Relaxed surfaces of YScS3 (Pnma)

Miller indices refer to the conventional cell with roughly a = 7.0 Å, b = 9.5 Å, c = 6.4 Å. A slab's termination, or an adsorbate's site, needn't be the most stable one. Unless it was free, the lattice is the bulk crystal's, which may come from another functional.

A (121) slab (48 S, 16 Sc and 16 Y atoms), relaxed in r2SCAN+rVV10 with the first 30 atoms held:
80
Lattice="9.4522 0 0 -0.9143 13.3499 0 0 0 28.0064" pbc="T T F"
Y 0.104 2.194 11.862
Y 4.486 1.928 12.131
Sc 2.592 5.063 12.335
Sc 7.318 5.063 12.335
S -0.209 10.798 12.337
Sc 2.134 11.738 12.335
Sc 6.861 11.738 12.335
S 4.477 12.677 12.332
Y 0.697 8.198 12.538
Y 5.079 7.931 12.807
S 4.975 5.066 13.274
S 7.686 7.377 13.364
S 3.026 9.64 13.503
S 2.157 2.902 13.566
S 8.635 0.387 13.682
S 1.731 6.423 14.325
S 8.209 3.908 14.44
S 6.426 10.52 14.503
S 1.767 12.783 14.642
S 5.392 1.744 14.732
Y 4.373 12.229 15.2
Y -0.697 11.963 15.468
Sc 3.049 1.748 15.672
Sc 7.775 1.748 15.672
S 4.975 7.483 15.675
Sc 2.592 8.423 15.672
Sc 7.318 8.423 15.672
S 0.209 9.362 15.669
Y 5.88 4.883 15.876
Y 0.81 4.616 16.144
S 0.735 13.048 7.603
S 6.727 4.215 7.79
S 1.889 6.005 7.906
S 4.616 8.087 7.93
S 7.002 10.769 7.951
Y 4.519 5.524 8.771
S 5.017 0.902 8.857
Sc 2.475 1.439 8.929
Y 8.964 5.401 8.95
Sc 7.203 2.105 9.006
Sc 2.332 8.223 8.959
S 0.199 2.729 9.071
Sc 6.74 8.659 9.111
Y -0.194 11.474 9.394
Y 4.974 11.798 9.442
S -0.168 8.371 9.602
S 2.486 10.656 9.912
S 3.381 3.642 10.328
S 6.512 6.404 10.348
S 7.274 13.178 10.272
S 3.045 7.219 11.112
S 5.865 9.808 11.075
S 2.163 0.464 11.175
S 6.924 2.797 11.352
S 0.22 5.122 11.496
S 0.695 1.688 16.51
S 3.443 4.014 16.655
S 8.203 6.347 16.831
S 3.588 10.353 16.932
S 6.407 12.942 16.894
S 3.854 0.406 17.659
S 6.985 3.169 17.679
S 2.178 6.982 17.734
S 6.966 9.504 18.094
S 0.168 11.789 18.404
Y 4.479 8.362 18.565
Y 0.194 8.686 18.612
S 0.715 4.081 18.936
Sc 2.712 11.501 18.896
Sc 3.164 4.705 19.001
Sc 7.12 11.937 19.047
Y 1.403 1.409 19.057
Sc 7.892 5.372 19.077
S 5.349 5.908 19.15
Y 5.847 1.287 19.235
S 8.477 0.805 20.101
S 2.45 9.391 20.056
S 4.836 12.073 20.076
S 3.639 2.595 20.216
S 8.717 7.112 20.404

A (121) slab (48 S, 16 Sc and 16 Y atoms), relaxed in r2SCAN+rVV10:
80
Lattice="9.4522 0 0 -0.9143 13.3499 0 0 0 29.2928" pbc="T T F"
S 8.137 0.164 7.748
S 8.162 4.12 8.477
S 6.631 10.493 8.466
S 2.021 12.721 8.529
S 5.379 2.022 8.768
Y 4.858 12.474 8.991
Y -0.606 12.044 9.309
Sc 7.799 1.836 9.419
S 4.968 7.31 9.371
S 0.299 9.225 9.524
Sc 3.158 1.534 9.669
Sc 2.745 8.548 9.736
Sc 7.182 8.536 9.7
Y 5.896 4.751 9.923
S 3.189 4.121 10.434
Y 0.475 4.377 10.421
S 0.737 1.629 10.466
S 8.222 6.441 10.932
S 3.63 10.469 10.876
S 6.383 13.136 11.065
S 7.126 3.179 11.69
S 2.246 7.239 11.7
S 3.918 0.61 11.814
S 6.944 9.466 11.988
S 0.204 11.699 11.976
Y 0.109 8.839 12.405
Y 4.495 8.688 12.839
Sc 3.075 5.064 12.891
Sc 2.579 11.746 12.926
S 5.367 6.058 12.975
Sc 7.34 11.801 12.972
S 0.702 4.175 13.112
Sc 7.741 5.197 13.082
Y 1.597 1.545 13.159
Y 6.097 1.293 13.368
S 4.962 11.749 13.899
S 8.639 0.717 14.123
S 3.969 2.995 14.067
S 2.156 9.585 14.146
S 8.672 7.162 14.381
S 1.694 13.089 14.912
S 8.21 10.666 15.147
S 7.312 3.905 15.226
S 2.642 6.183 15.17
S 5.404 8.501 15.394
Y 5.184 5.608 15.925
Y 0.232 5.356 16.134
Sc 3.54 1.704 16.211
S 1.126 2.726 16.181
S 5.914 0.842 16.318
Sc 3.026 8.449 16.321
Sc 8.206 1.837 16.401
Sc 7.787 8.504 16.367
Y 5.872 11.562 16.454
Y 0.805 11.412 16.888
S 0.71 8.551 17.317
S 3.422 10.785 17.305
S 7.363 6.291 17.478
S 4.154 3.721 17.603
S 8.121 13.012 17.592
S 3.983 7.115 18.228
S 3.059 0.46 18.361
S 6.737 9.782 18.417
S 1.092 5.271 18.827
Y 1.354 2.524 18.872
S 8.092 2.779 18.858
Y 5.385 2.149 19.37
Sc 8.122 5.366 19.624
Sc 3.185 11.715 19.593
Sc 7.622 11.702 19.556
S 0.615 11.025 19.769
Sc 3.481 5.064 19.874
S 5.399 12.94 19.922
Y 1.52 8.207 19.984
Y 5.508 7.777 20.302
S 5.901 4.878 20.525
S 3.118 2.78 20.816
S 8.346 7.529 20.764
S 3.735 9.758 20.827
S 3.143 6.736 21.545

A (101) slab (36 S, 12 Sc and 12 Y atoms), relaxed in r2SCAN+rVV10:
60
Lattice="9.4522 0 0 0 9.4717 0 0 0 29.5004" pbc="T T F"
S 8.076 0.699 7.665
S 8.076 4.036 7.665
Y 6.041 2.368 8.339
S 3.178 2.368 8.735
Y 0.364 2.368 8.751
S 5.362 5.267 9.363
S 5.362 8.941 9.363
S 8.691 7.104 9.595
Sc 7.767 4.878 9.96
Sc 7.767 9.329 9.96
Sc 3.15 0.073 10.129
Sc 3.15 4.663 10.129
S 7.196 2.368 10.632
S 0.755 0.565 10.767
S 0.755 4.171 10.767
S 2.699 7.104 10.764
Y 5.336 7.104 11.64
Y 0.212 7.104 12.07
S 3.933 0.718 12.362
S 3.933 4.018 12.362
S 7.323 5.382 12.452
S 7.323 8.825 12.452
Y 1.574 2.368 12.752
Y 6.052 2.368 13.088
S 8.612 2.368 13.903
S 1.133 5.399 14.082
S 1.133 8.809 14.082
S 4.36 7.104 14.236
Sc 3.506 0 14.75
Sc 8.232 0 14.75
Sc 3.506 4.736 14.75
Sc 8.232 4.736 14.75
S 2.652 2.368 15.264
S 5.878 0.663 15.418
S 5.878 4.073 15.418
S 7.852 7.104 15.597
Y 0.96 7.104 16.412
Y 5.438 7.104 16.748
S 9.141 0.646 17.049
S 9.141 4.09 17.049
S 3.079 5.454 17.139
S 3.079 8.753 17.139
Y 6.8 2.368 17.43
Y 1.676 2.368 17.86
S 4.313 2.368 18.736
S 6.256 5.301 18.733
S 6.256 8.906 18.733
S 9.268 7.104 18.868
Sc 3.861 4.809 19.371
Sc 3.861 9.398 19.371
Sc 8.696 0.142 19.541
Sc 8.696 4.593 19.541
S 7.773 2.368 19.905
S 1.65 0.531 20.137
S 1.65 4.205 20.137
Y 6.648 7.104 20.75
S 3.834 7.104 20.765
Y 0.971 7.104 21.161
S 8.388 5.435 21.836
S 8.388 8.772 21.836

A (100) slab (24 S, 8 Sc and 8 Y atoms), relaxed in r2SCAN+rVV10:
40
Lattice="6.3522 0 0 0 9.4717 0 0 0 28.3763" pbc="T T F"
S 4.067 4.957 7.841
S 4.067 9.251 7.841
S 0.855 7.104 8.301
Y 3.42 2.368 8.71
S 5.992 2.368 8.966
Sc 6.224 4.933 8.989
Sc 6.224 9.275 8.989
Y 3.278 7.104 9.464
S 1.998 0.615 10.29
S 1.998 4.121 10.29
S 5.23 5.433 11.171
S 5.23 8.774 11.171
Y 0.307 2.368 11.714
S 2.227 7.104 12.044
Sc 3.151 4.773 12.428
Sc 3.151 9.434 12.428
S 4.093 2.368 12.663
Y 6.131 7.104 13.199
S 1.113 0.668 13.74
S 1.113 4.067 13.74
S 4.289 5.404 14.636
S 4.289 8.803 14.636
Y 2.955 2.368 15.177
S 0.917 7.104 15.714
Sc 6.327 0.037 15.949
Sc 6.327 4.698 15.949
S 5.404 2.368 16.332
Y 3.483 7.104 16.662
S 2.054 0.697 17.205
S 2.054 4.038 17.205
S 5.174 5.351 18.086
S 5.174 8.857 18.086
Y 0.102 2.368 18.913
Sc 3.048 0.197 19.388
Sc 3.048 4.539 19.388
S 2.816 7.104 19.41
Y 0.244 7.104 19.667
S 4.031 2.368 20.075
S 0.891 0.221 20.535
S 0.891 4.515 20.535

A (001) slab (24 S, 8 Sc and 8 Y atoms), relaxed in r2SCAN+rVV10:
40
Lattice="6.9995 0 0 0 9.4717 0 0 0 27.0475" pbc="T T F"
S 5.931 0.265 7.696
S 5.931 4.47 7.696
S 3.736 7.104 7.929
Y 0.258 2.368 8.651
Sc 3.731 4.775 8.762
Sc 3.731 9.432 8.762
Y 6.272 7.104 8.97
S 2.982 2.368 9.216
S 1.333 5.387 9.875
S 1.333 8.82 9.875
S 4.766 5.373 10.898
S 4.766 8.835 10.898
S 6.598 2.368 11.13
Y 2.755 7.104 11.611
Sc 0.027 4.773 11.943
Sc 0.027 9.434 11.943
Y 4.109 2.368 12.12
S 0.33 7.104 12.884
S 2.172 0.695 13.064
S 2.172 4.041 13.064
S 5.672 0.695 13.984
S 5.672 4.041 13.984
S 3.829 7.104 14.163
Y 0.61 2.368 14.927
Sc 3.527 4.773 15.104
Sc 3.527 9.434 15.104
Y 6.255 7.104 15.437
S 3.099 2.368 15.918
S 1.266 5.373 16.15
S 1.266 8.835 16.15
S 4.833 5.387 17.172
S 4.833 8.82 17.172
S 6.481 2.368 17.832
Y 2.772 7.104 18.077
Sc 0.231 4.775 18.286
Sc 0.231 9.432 18.286
Y 3.757 2.368 18.397
S 0.237 7.104 19.119
S 2.431 0.265 19.351
S 2.431 4.47 19.351
